Relaxed surfaces of HfFe2Al (Fm-3m)

Miller indices refer to the conventional cell with roughly a = 6.0 Å. A slab's termination, or an adsorbate's site, needn't be the most stable one. Unless it was free, the lattice is the bulk crystal's, which may come from another functional.

A (100) slab (8 Al, 16 Fe and 8 Hf atoms, net moment 8.9 μB), relaxed in r2SCAN with the first 16 atoms held:
32
Lattice="6.0686 0 0 0 6.0686 0 0 0 25.9278" pbc="T T F"
Hf 0 0 10.622
Al 3.034 0 10.622
Al 0 3.034 10.622
Hf 3.034 3.034 10.622
Fe 1.517 1.517 12.183
Fe 4.551 1.517 12.183
Fe 1.517 4.551 12.183
Fe 4.551 4.551 12.183
Al 0 0 13.744
Hf 3.034 0 13.744
Hf 0 3.034 13.744
Al 3.034 3.034 13.744
Fe 1.517 1.517 15.306
Fe 4.551 1.517 15.306
Fe 1.517 4.551 15.306
Fe 4.551 4.551 15.306
Hf 3.034 0 7.667
Hf 0 3.034 7.665
Al 0 0 7.782
Al 3.034 3.034 7.782
Fe 1.516 1.518 9.061
Fe 4.552 1.518 9.061
Fe 1.516 4.551 9.061
Fe 4.552 4.551 9.061
Al 3.034 0 16.642
Hf 0 0 16.89
Al 0 3.034 16.928
Hf 3.034 3.034 16.89
Fe 1.769 1.265 18.531
Fe 4.3 1.265 18.531
Fe 1.769 4.803 18.531
Fe 4.3 4.803 18.531

A (110) slab (6 Al, 12 Fe and 6 Hf atoms), relaxed in r2SCAN:
24
Lattice="4.2912 0 0 0 6.2444 0 0 0 25.7279" pbc="T T F"
Hf 2.146 0 7.527
Fe 0 1.671 7.504
Fe 0 4.574 7.504
Al 2.146 3.122 7.57
Al 0 0 9.648
Fe 2.146 1.524 9.605
Fe 2.146 4.72 9.604
Hf 0 3.122 9.68
Hf 2.146 0 11.752
Fe 0 1.562 11.831
Al 2.146 3.122 11.785
Fe 0 4.682 11.831
Al 0 0 13.943
Fe 2.146 1.56 13.896
Fe 2.146 4.685 13.896
Hf 0 3.122 13.976
Hf 2.146 0 16.048
Fe 0 1.598 16.123
Al 2.146 3.122 16.08
Fe 0 4.647 16.124
Al 0 0.001 18.158
Fe 2.146 1.452 18.224
Hf 0 3.122 18.201
Fe 2.146 4.792 18.224

A (111) slab (6 Al, 12 Fe and 6 Hf atoms), relaxed in r2SCAN with the first 8 atoms held:
24
Lattice="4.2912 0 0 0 7.5767 0 0 0 24.7256" pbc="T T F"
Hf 2.146 1.501 11.037
Hf 0 5.289 11.037
Fe 0 2.787 11.921
Fe 2.146 6.576 11.921
Al 0 0.286 12.805
Al 2.146 4.074 12.805
Fe 2.146 1.572 13.689
Fe 0 5.361 13.689
Hf 0 0.253 7.649
Hf 2.146 4.042 7.649
Fe 2.146 1.504 8.477
Fe 0 5.292 8.477
Al 0 2.771 9.315
Al 2.146 6.559 9.315
Fe 0 0.211 10.113
Fe 2.146 4 10.113
Hf 0 2.828 14.55
Hf 2.146 6.617 14.55
Fe 0 0.248 15.833
Fe 2.146 4.037 15.833
Al 2.146 1.565 16.24
Al 0 5.353 16.24
Fe 0 2.887 17.054
Fe 2.146 6.676 17.054

A (210) slab (16 Al, 32 Fe and 16 Hf atoms), relaxed in r2SCAN:
64
Lattice="6.0686 0 0 0 13.8852 0 0 0 25.9167" pbc="T T F"
Al 0 9.868 7.713
Hf 3.034 10.144 7.653
Fe 1.625 7.864 8.149
Fe 4.444 7.864 8.149
Fe 1.298 1.184 8.222
Fe 4.77 1.184 8.222
Hf 3.034 5.66 8.873
Al 0 5.827 8.894
Hf 0 12.758 8.867
Al 3.034 12.814 8.978
Fe 1.243 3.536 9.343
Fe 4.826 3.536 9.343
Fe 1.504 10.659 9.534
Fe 4.565 10.659 9.534
Al 3.034 8.58 10.244
Hf 3.034 1.57 10.274
Hf 0 8.512 10.259
Al 0 1.513 10.445
Fe 1.567 6.409 10.813
Fe 4.501 6.409 10.813
Fe 1.496 13.385 10.91
Fe 4.572 13.385 10.91
Hf 0 4.345 11.565
Al 3.034 4.315 11.568
Al 0 11.305 11.601
Hf 3.034 11.346 11.613
Fe 1.523 2.255 12.321
Fe 4.545 2.255 12.321
Fe 1.564 9.205 12.251
Fe 4.504 9.205 12.251
Al 0 7.084 12.934
Hf 3.034 7.094 12.914
Hf 0 0.162 13.003
Al 3.034 0.171 12.982
Fe 1.51 5.001 13.595
Fe 4.558 5.001 13.595
Fe 1.469 11.936 13.666
Fe 4.599 11.936 13.666
Al 0 2.941 14.348
Hf 0 9.795 14.304
Al 3.034 9.836 14.315
Hf 3.034 2.91 14.35
Fe 1.538 7.756 15.007
Fe 4.53 7.756 15.007
Fe 1.467 0.847 15.104
Fe 4.602 0.847 15.104
Al 3.034 5.742 15.47
Hf 0 5.685 15.642
Al 0 12.562 15.673
Hf 3.034 12.631 15.657
Fe 1.532 10.482 16.383
Fe 4.536 10.482 16.383
Fe 1.791 3.718 16.572
Fe 4.277 3.718 16.572
Al 0 8.327 16.939
Al 3.034 1.429 17.022
Hf 0 1.595 17.043
Hf 3.034 8.381 17.05
Fe 1.736 6.07 17.695
Fe 4.332 6.07 17.695
Fe 1.411 13.278 17.768
Fe 4.658 13.278 17.768
Al 3.034 11.273 18.205
Hf 0 10.998 18.263

A (311) slab (24 Al, 48 Fe and 24 Hf atoms, net moment 0.2 μB), relaxed in r2SCAN with the first 36 atoms held:
96
Lattice="7.5767 0 0 2.1446 16.5462 0 0 0 26.0064" pbc="T T F"
Fe 6.433 1.785 11.169
Fe 5.075 5.921 11.169
Fe 3.717 10.058 11.169
Fe 2.359 14.195 11.169
Hf 3.931 1.029 11.627
Hf 2.573 5.166 11.627
Hf 1.215 9.302 11.627
Hf 7.434 13.439 11.627
Fe 1.429 0.273 12.086
Fe 7.648 4.41 12.086
Fe 6.29 8.546 12.086
Fe 4.932 12.683 12.086
Al 5.146 3.654 12.545
Al 3.788 7.79 12.545
Al 2.43 11.927 12.545
Al 8.649 16.063 12.545
Fe 2.645 2.898 13.003
Fe 1.287 7.034 13.003
Fe 7.505 11.171 13.003
Fe 6.147 15.307 13.003
Hf 7.72 2.142 13.462
Hf 6.362 6.278 13.462
Hf 5.004 10.415 13.462
Hf 3.646 14.551 13.462
Fe 5.218 1.386 13.92
Fe 3.86 5.522 13.92
Fe 2.502 9.659 13.92
Fe 8.72 13.796 13.92
Al 2.716 0.63 14.379
Al 1.358 4.767 14.379
Al 7.577 8.903 14.379
Al 6.219 13.04 14.379
Fe 6.433 4.011 14.838
Fe 5.075 8.147 14.838
Fe 3.717 12.284 14.838
Fe 2.359 16.42 14.838
Fe 5.482 3.859 7.515
Fe 8.939 16.315 7.528
Hf 2.877 2.852 8.012
Hf 6.383 15.238 8.021
Hf 1.565 7.013 8.067
Hf 7.777 11.14 8.074
Fe 7.728 2.354 8.359
Fe 6.498 6.408 8.403
Fe 5.136 10.721 8.446
Fe 3.685 14.95 8.378
Al 5.219 1.4 8.937
Al 3.881 5.486 8.97
Al 2.497 9.67 9.003
Al 8.699 13.873 8.974
Fe 2.684 0.489 9.208
Fe 1.328 4.623 9.201
Fe 7.545 8.734 9.222
Fe 6.179 12.879 9.236
Hf 3.556 12.382 9.747
Hf 4.957 8.207 9.756
Hf 6.362 4.078 9.877
Hf 2.265 16.514 9.875
Fe 3.862 3.258 10.211
Fe 2.522 7.404 10.223
Fe 8.719 11.568 10.232
Fe 7.342 15.693 10.228
Al 1.415 2.517 10.716
Al 7.644 6.651 10.747
Al 4.911 14.914 10.722
Al 6.281 10.771 10.752
Hf 3.857 3.258 15.226
Hf 2.49 7.409 15.199
Hf 8.736 11.555 15.228
Hf 7.383 15.682 15.252
Fe 1.359 2.502 15.797
Fe 7.607 6.653 15.795
Fe 6.24 10.76 15.762
Fe 4.856 14.891 15.772
Al 5.139 5.868 16.146
Al 3.804 9.98 16.127
Al 6.494 1.74 16.164
Al 2.426 14.121 16.175
Fe 2.559 5.186 16.653
Fe 1.28 9.385 16.781
Fe 4.022 1.094 16.871
Fe 7.541 13.509 16.854
Hf 1.422 0.237 17.068
Hf 7.654 4.436 17.097
Hf 6.296 8.517 17.13
Hf 4.935 12.58 17.076
Fe 5.063 3.554 17.449
Fe 3.786 7.63 17.43
Fe 2.339 11.622 17.515
Fe 8.495 15.88 17.522
Al 1.383 7.074 17.829
Al 7.461 11.173 17.822
Al 6.029 15.296 17.834
Al 2.616 2.961 17.855
Fe 3.819 5.325 18.515
Fe 2.847 9.361 18.569

A (331) slab (16 Al, 32 Fe and 16 Hf atoms, net moment 3.2 μB), relaxed in r2SCAN:
64
Lattice="4.2912 0 0 0 19.2185 0 0 0 26.1542" pbc="T T F"
Hf 0 14.842 7.678
Fe 0 7.232 8.019
Fe 2.146 16.707 7.972
Al 2.146 8.812 8.289
Al 0 18.225 8.297
Fe 2.146 0.415 8.484
Fe 0 10.173 8.693
Hf 2.146 11.941 8.838
Hf 0 1.993 8.885
Fe 2.146 3.672 9.25
Fe 0 13.272 9.379
Fe 2.146 6.52 9.458
Al 0 5.103 9.628
Al 2.146 14.709 9.697
Fe 0 16.17 9.808
Hf 2.146 17.762 10.324
Hf 0 8.147 10.354
Fe 0 0.108 10.641
Fe 2.146 9.806 10.565
Al 2.146 1.602 10.968
Al 0 11.278 11.034
Fe 0 3.1 11.226
Fe 2.146 12.715 11.313
Hf 2.146 4.638 11.66
Hf 0 14.245 11.701
Fe 0 6.154 12.102
Fe 2.146 15.766 12.083
Al 2.146 7.728 12.421
Al 0 17.312 12.387
Fe 0 9.202 12.743
Fe 2.146 18.835 12.713
Hf 0 1.15 13.074
Hf 2.146 10.713 13.08
Fe 2.146 2.662 13.411
Fe 0 12.247 13.442
Al 0 4.136 13.733
Al 2.146 13.77 13.767
Fe 2.146 5.71 14.052
Fe 0 15.316 14.071
Hf 0 7.226 14.495
Hf 2.146 16.837 14.453
Fe 0 18.367 14.841
Fe 2.146 8.764 14.929
Al 2.146 0.585 15.12
Al 0 10.261 15.186
Fe 2.146 11.755 15.513
Fe 0 2.057 15.589
Hf 2.146 3.716 15.8
Hf 0 13.32 15.83
Fe 2.146 14.912 16.346
Al 2.146 6.761 16.526
Al 0 16.373 16.457
Fe 0 5.343 16.697
Fe 2.146 17.81 16.775
Fe 0 8.191 16.904
Hf 2.146 9.87 17.269
Hf 0 19.141 17.316
Fe 2.146 1.69 17.461
Fe 0 11.449 17.67
Al 0 3.052 17.865
Al 2.146 12.857 17.857
Fe 2.146 4.631 18.135
Fe 0 14.375 18.182
Hf 2.146 16.24 18.477

A (221) slab (12 Al, 24 Fe and 12 Hf atoms, net moment 4.6 μB), relaxed in r2SCAN:
48
Lattice="4.2912 0 0 0 13.2055 0 0 0 27.1748" pbc="T T F"
Fe 0 6.737 7.691
Hf 0 1.192 8.127
Al 2.146 8.282 8.107
Fe 2.146 3.011 8.582
Fe 0 9.611 8.655
Hf 2.146 11.378 8.984
Al 0 4.467 9.091
Fe 2.146 5.912 9.085
Fe 0 12.648 9.656
Al 2.146 0.84 10.115
Hf 0 7.421 10.094
Fe 0 2.277 10.386
Fe 2.146 9.063 10.467
Hf 2.146 3.785 11.038
Al 0 10.506 11.088
Fe 2.146 11.894 11.511
Fe 0 5.249 11.608
Hf 0 0.147 12.076
Al 2.146 6.749 12.07
Fe 2.146 1.633 12.608
Fe 0 8.23 12.606
Al 0 3.103 13.082
Hf 2.146 9.763 13.051
Fe 2.146 4.585 13.544
Fe 0 11.204 13.631
Hf 0 6.026 14.124
Al 2.146 12.686 14.093
Fe 0 0.951 14.567
Fe 2.146 7.559 14.569
Hf 2.146 2.437 15.099
Al 0 9.04 15.105
Fe 2.146 10.54 15.567
Fe 0 3.895 15.664
Al 2.146 5.283 16.087
Hf 0 12.004 16.137
Fe 0 6.726 16.707
Fe 2.146 0.306 16.789
Al 0 1.743 17.059
Hf 2.146 8.368 17.081
Fe 2.146 3.141 17.519
Fe 0 9.877 18.09
Al 2.146 11.321 18.084
Hf 0 4.41 18.191
Fe 2.146 6.178 18.52
Fe 0 12.778 18.592
Hf 2.146 1.392 19.048
Al 0 7.507 19.068
Fe 2.146 9.052 19.484

A (100) slab (16 Al, 32 Fe and 16 Hf atoms, net moment 13 μB), relaxed in r2SCAN:
64
Lattice="4.2912 0 0 0 17.1646 0 0 0 27.4889" pbc="T T F"
Fe 2.146 7.153 6.975
Fe 0 2.817 7.397
Fe 2.146 4.54 7.541
Fe 0 6.078 7.59
Hf 0 8.49 8.88
Hf 0 17.051 8.978
Al 2.146 2.238 9.099
Hf 0 12.916 9.1
Al 2.146 10.747 9.176
Al 2.146 15 9.222
Hf 0 4.285 9.412
Al 2.146 6.398 9.355
Fe 2.146 0.09 10.532
Fe 0 10.641 10.516
Fe 0 1.928 10.584
Fe 2.146 8.644 10.581
Fe 2.146 12.868 10.56
Fe 0 15.036 10.554
Fe 0 6.553 10.676
Fe 2.146 4.308 10.789
Al 0 12.875 12.101
Hf 2.146 15.031 12.132
Hf 2.146 2.186 12.203
Hf 2.146 6.475 12.24
Al 0 8.602 12.168
Hf 2.146 10.763 12.173
Al 0 17.119 12.158
Al 0 4.316 12.296
Fe 2.146 0.057 13.721
Fe 0 10.67 13.722
Fe 2.146 12.871 13.686
Fe 0 14.987 13.695
Fe 0 2.088 13.768
Fe 2.146 4.324 13.794
Fe 0 6.439 13.803
Fe 2.146 8.64 13.767
Hf 0 12.835 15.249
Al 2.146 14.994 15.193
Al 2.146 2.191 15.331
Hf 0 8.547 15.316
Al 2.146 10.709 15.321
Hf 0 17.124 15.286
Hf 0 4.28 15.357
Al 2.146 6.435 15.387
Fe 0 15.003 16.7
Fe 2.146 12.758 16.812
Fe 2.146 0.217 16.905
Fe 2.146 4.274 16.935
Fe 0 6.442 16.929
Fe 0 10.666 16.908
Fe 0 2.055 16.956
Fe 2.146 8.669 16.973
Al 0 12.913 18.134
Hf 2.146 15.025 18.077
Al 0 4.31 18.267
Al 0 8.563 18.313
Hf 2.146 6.394 18.389
Al 0 17.072 18.39
Hf 2.146 2.259 18.511
Hf 2.146 10.82 18.609
Fe 2.146 13.232 19.899
Fe 0 14.771 19.948
Fe 2.146 16.494 20.092
Fe 0 12.158 20.513
